Relaxed point defects in Sc2Zr3Ge4 (P21/c)

Each is one defect in a periodic cell, named by the atoms that it adds and removes. Nearby atoms may have rearranged, and its site needn't be the most stable one. Unless it was free, the lattice is the bulk crystal's, which may come from another functional.

One interstitial O atom (Ge24OSc12Zr18), relaxed in r2SCAN with the lattice free:
55
Lattice="2.3305 -7.3031 -6.6607 -7.2912 -7.3202 -0.0419 -4.9499 7.3269 -6.7439" pbc="T T T"
Sc -5.04 -2.314 -13.011
Ge -6.508 -3.779 -11.103
Ge -3.618 -0.95 -10.998
Sc -8.68 -6.063 -10.555
Zr -3.801 -3.612 -10.08
Sc -6.223 -8.581 -9.648
Sc -6.259 -1.176 -9.631
Ge -3.949 -6.309 -9.162
Ge -3.992 0.991 -9.184
Ge -8.46 -3.621 -9.058
Ge -1.094 -3.437 -9.064
Zr -9.715 -1.253 -8.579
Zr -6.2 -4.958 -8.456
Zr -6.157 -12.244 -8.425
Zr -2.573 -8.601 -8.439
Zr -2.577 -1.282 -8.386
Zr -6.199 2.377 -8.448
Ge -7.667 -7.118 -7.767
Ge -0.352 -7.085 -7.751
Ge -4.81 -2.664 -7.651
Ge -4.748 4.676 -7.682
Ge -4.79 -9.962 -7.628
Ge -7.653 0.273 -7.546
Sc -2.557 -4.882 -7.186
Sc -2.585 2.325 -7.132
Zr -4.967 -7.304 -6.748
Zr -4.971 0.022 -6.733
Sc -7.39 -2.369 -6.327
Sc -0.146 -2.393 -6.327
Ge -2.203 -7.445 -5.974
Ge -5.115 -11.93 -5.81
Ge -5.132 -4.63 -5.834
Ge -9.547 -0.201 -5.776
Ge -5.142 2.704 -5.841
Ge -2.291 -0.198 -5.711
Zr -7.369 -6.008 -5.121
Zr -0.062 -6.001 -5.056
Zr -3.721 4.976 -5.062
Zr -3.747 -2.35 -5.045
Zr -7.372 1.355 -5.037
Zr -3.731 -9.518 -4.917
Ge -6.143 -8.335 -4.385
Ge -8.822 -3.851 -4.432
Ge -1.552 -3.87 -4.39
Ge -5.989 -0.969 -4.332
Sc -3.657 -6.147 -3.853
Sc -3.71 1.306 -3.843
Zr -6.124 -10.951 -3.403
O -3.246 -8.098 -3.379
Zr -6.134 -3.659 -3.417
Sc -1.298 -1.308 -2.951
Ge -6.274 -6.344 -2.514
Ge -3.439 -3.464 -2.388
Sc -4.855 -4.964 -0.497
Zr -7.277 -7.31 -0.074
